Relaxed structures from a DFT study of MoF6 adsorbed on bare rutile SnO2(110)

They can include metastable forms and reference structures, such as a clean host or a free molecule. Learned potentials proposed many of the starting structures, and made any amorphous part.

A slab (F6MoO96Sn48), relaxed in r2SCAN+rVV10 with the first 72 atoms held:
151
Lattice="11.7086 0 0 4.0184 10.9974 0 0 0 34" pbc="T T F"
O 7.163 0.916 5
O 9.784 2.749 5
O 12.405 4.582 5
O 3.318 6.415 5
O 5.939 8.248 5
O 8.56 10.081 5
Sn 5.852 0 6.164
Sn 8.473 1.833 6.164
Sn 11.095 3.666 6.164
Sn 13.716 5.498 6.164
Sn 4.628 7.331 6.164
Sn 7.25 9.164 6.164
O 9.682 0.104 6.285
O 4.644 1.728 6.286
O 12.303 1.937 6.285
O 7.265 3.561 6.286
O 3.216 3.77 6.285
O 9.886 5.394 6.286
O 5.837 5.603 6.285
O 12.507 7.226 6.286
O 8.458 7.436 6.285
O 3.42 9.059 6.286
O 11.079 9.269 6.285
O 6.041 10.892 6.286
Sn 11.706 0 6.57
Sn 2.619 1.833 6.57
Sn 5.24 3.666 6.57
Sn 7.861 5.498 6.57
Sn 10.482 7.331 6.57
Sn 13.104 9.164 6.57
O 7.163 0.916 7.616
O 9.784 2.749 7.616
O 12.405 4.582 7.616
O 3.318 6.415 7.616
O 5.939 8.248 7.616
O 8.56 10.08 7.616
O 11.706 0 8.556
O 2.619 1.833 8.556
O 5.24 3.666 8.556
O 7.861 5.499 8.556
O 10.482 7.332 8.556
O 13.103 9.165 8.556
Sn 7.163 0.916 9.634
Sn 9.784 2.749 9.634
Sn 12.405 4.582 9.634
Sn 3.317 6.415 9.634
Sn 5.939 8.248 9.634
Sn 8.56 10.081 9.634
O 9.226 0.756 9.745
O 5.099 1.077 9.744
O 11.848 2.589 9.745
O 7.72 2.91 9.744
O 2.76 4.421 9.745
O 10.341 4.743 9.744
O 5.381 6.254 9.745
O 12.962 6.576 9.744
O 8.002 8.087 9.745
O 3.875 8.409 9.744
O 10.623 9.92 9.745
O 6.496 10.242 9.744
Sn 1.308 0.916 9.898
Sn 3.929 2.749 9.898
Sn 6.551 4.582 9.898
Sn 9.172 6.415 9.898
Sn 11.793 8.248 9.898
Sn 14.414 10.081 9.898
O 11.706 0 11.166
O 2.619 1.833 11.166
O 5.24 3.666 11.166
O 7.861 5.498 11.166
O 10.482 7.331 11.166
O 13.104 9.164 11.166
O 7.135 0.922 11.722
O 9.789 2.749 11.717
O 12.406 4.581 11.721
O 3.315 6.41 11.717
O 5.944 8.277 11.721
O 8.55 10.097 11.736
Sn 8.47 1.831 12.974
Sn 11.092 3.67 12.989
Sn 13.713 5.503 12.99
Sn 4.631 7.335 12.971
Sn 7.261 9.175 13.031
Sn 9.858 10.992 13.033
O 9.639 0.159 13.105
O 12.27 1.998 13.148
O 7.31 3.51 13.139
O 3.171 3.823 13.15
O 9.925 5.338 13.144
O 5.801 5.663 13.103
O 12.546 7.171 13.143
O 8.422 7.491 13.132
O 3.454 9.001 13.139
O 11.04 9.323 13.133
Sn 11.695 -0.001 13.225
O 4.668 1.681 13.184
Sn 5.246 3.676 13.223
Sn 7.861 5.506 13.246
Sn 13.098 9.168 13.247
O 6.077 10.854 13.184
Sn 2.614 1.84 13.252
Sn 10.48 7.336 13.251
O 7.193 0.915 14.316
O 9.799 2.735 14.332
O 12.41 4.576 14.332
O 3.326 6.4 14.331
O 5.931 8.218 14.311
O 8.57 10.068 14.386
O 11.628 0.032 15.23
O 5.242 3.752 15.226
O 2.57 1.903 15.328
O 7.858 5.516 15.261
O 10.49 7.325 15.267
O 13.091 9.175 15.263
Sn 7.157 0.935 16.301
Sn 9.797 2.74 16.32
Sn 12.391 4.606 16.314
Sn 3.32 6.409 16.319
Sn 5.928 8.252 16.294
O 5.139 1.1 16.382
Sn 8.539 10.11 16.447
O 6.46 10.203 16.38
O 9.18 0.821 16.613
Sn 1.259 0.863 16.611
Sn 3.994 2.794 16.605
O 7.762 2.873 16.575
O 2.704 4.449 16.645
O 10.374 4.679 16.59
O 5.335 6.32 16.609
O 13.01 6.527 16.59
O 7.929 8.143 16.571
O 3.9 8.362 16.575
O 10.595 10.014 16.581
O 11.852 2.65 16.657
Sn 6.575 4.612 16.71
Sn 9.16 6.444 16.715
Sn 11.773 8.274 16.717
Sn 14.381 10.073 16.712
O 11.667 0.05 17.841
O 5.215 3.72 17.836
O 2.782 1.616 17.914
O 7.879 5.502 17.888
O 10.487 7.329 17.877
O 13.101 9.15 17.889
F 8.32 10.368 18.411
F 5.094 1.482 19.289
F 6.107 10.746 19.352
Mo 3.348 1.045 19.712
F 3.316 2.88 19.951
F 8.219 10.896 20.855
F 2.236 1.274 21.159

A slab (F6MoO96Sn48), relaxed in r2SCAN+rVV10 with the first 72 atoms held:
151
Lattice="11.7086 0 0 4.0184 10.9974 0 0 0 34" pbc="T T F"
O 7.163 0.916 5
O 9.784 2.749 5
O 12.405 4.582 5
O 3.318 6.415 5
O 5.939 8.248 5
O 8.56 10.081 5
Sn 5.852 0 6.164
Sn 8.473 1.833 6.164
Sn 11.095 3.666 6.164
Sn 13.716 5.498 6.164
Sn 4.628 7.331 6.164
Sn 7.25 9.164 6.164
O 9.682 0.104 6.285
O 4.644 1.728 6.286
O 12.303 1.937 6.285
O 7.265 3.561 6.286
O 3.216 3.77 6.285
O 9.886 5.394 6.286
O 5.837 5.603 6.285
O 12.507 7.226 6.286
O 8.458 7.436 6.285
O 3.42 9.059 6.286
O 11.079 9.269 6.285
O 6.041 10.892 6.286
Sn 11.706 0 6.57
Sn 2.619 1.833 6.57
Sn 5.24 3.666 6.57
Sn 7.861 5.498 6.57
Sn 10.482 7.331 6.57
Sn 13.104 9.164 6.57
O 7.163 0.916 7.616
O 9.784 2.749 7.616
O 12.405 4.582 7.616
O 3.318 6.415 7.616
O 5.939 8.248 7.616
O 8.56 10.08 7.616
O 11.706 0 8.556
O 2.619 1.833 8.556
O 5.24 3.666 8.556
O 7.861 5.499 8.556
O 10.482 7.332 8.556
O 13.103 9.165 8.556
Sn 7.163 0.916 9.634
Sn 9.784 2.749 9.634
Sn 12.405 4.582 9.634
Sn 3.317 6.415 9.634
Sn 5.939 8.248 9.634
Sn 8.56 10.081 9.634
O 9.226 0.756 9.745
O 5.099 1.077 9.744
O 11.848 2.589 9.745
O 7.72 2.91 9.744
O 2.76 4.421 9.745
O 10.341 4.743 9.744
O 5.381 6.254 9.745
O 12.962 6.576 9.744
O 8.002 8.087 9.745
O 3.875 8.409 9.744
O 10.623 9.92 9.745
O 6.496 10.242 9.744
Sn 1.308 0.916 9.898
Sn 3.929 2.749 9.898
Sn 6.551 4.582 9.898
Sn 9.172 6.415 9.898
Sn 11.793 8.248 9.898
Sn 14.414 10.081 9.898
O 11.706 0 11.166
O 2.619 1.833 11.166
O 5.24 3.666 11.166
O 7.861 5.498 11.166
O 10.482 7.331 11.166
O 13.104 9.164 11.166
O 7.139 0.91 11.725
O 9.795 2.738 11.717
O 12.414 4.57 11.721
O 3.324 6.401 11.717
O 5.953 8.268 11.725
O 8.555 10.088 11.741
Sn 8.469 1.828 12.975
Sn 11.094 3.664 12.99
Sn 2.008 5.499 12.99
Sn 4.634 7.334 12.975
Sn 7.263 9.171 13.04
Sn 9.86 10.986 13.039
O 9.637 0.156 13.125
O 7.31 3.507 13.115
O 9.928 5.333 13.127
O 5.803 5.663 13.126
O 12.55 7.166 13.127
O 3.454 8.999 13.114
O 4.672 1.679 13.174
Sn 2.62 1.831 13.249
O 12.271 1.992 13.167
Sn 5.252 3.671 13.222
O 3.175 3.818 13.167
O 8.422 7.487 13.152
O 11.044 9.319 13.151
O 6.078 10.849 13.173
Sn 15.716 10.988 13.222
Sn 7.866 5.497 13.251
Sn 10.485 7.328 13.251
Sn 13.103 9.159 13.251
O 7.171 0.946 14.322
O 9.788 2.745 14.331
O 12.405 4.582 14.331
O 3.32 6.41 14.331
O 5.909 8.25 14.323
O 8.557 10.085 14.4
O 5.274 3.709 15.228
O 15.672 10.98 15.228
O 2.607 1.85 15.321
O 7.881 5.459 15.266
O 10.514 7.285 15.262
O 13.134 9.131 15.266
Sn 7.158 0.933 16.308
Sn 9.791 2.741 16.319
Sn 12.397 4.593 16.312
Sn 3.323 6.406 16.319
Sn 5.925 8.257 16.309
O 5.129 1.066 16.521
O 7.923 8.098 16.474
O 10.64 9.998 16.472
Sn 8.579 10.054 16.467
O 6.496 10.209 16.52
O 9.191 0.813 16.587
Sn 1.248 0.856 16.592
O 11.847 2.633 16.599
Sn 4.006 2.785 16.59
O 7.763 2.86 16.611
O 2.719 4.438 16.599
O 10.385 4.669 16.624
O 5.339 6.307 16.589
O 13.016 6.509 16.624
O 3.906 8.351 16.612
Sn 6.574 4.601 16.733
Sn 9.162 6.425 16.71
Sn 11.786 8.26 16.71
Sn 14.388 10.066 16.732
O 11.695 0.038 17.849
F 2.606 1.853 17.836
O 5.209 3.687 17.85
O 7.875 5.505 17.895
O 10.464 7.357 17.863
O 13.092 9.154 17.894
O 8.61 10.013 18.486
F 4.614 1.288 19.696
F 6.444 10.75 19.662
Mo 8.227 10.526 20.161
F 7.829 8.828 20.749
F 9.945 10.311 20.783
F 3.693 0.224 21.799
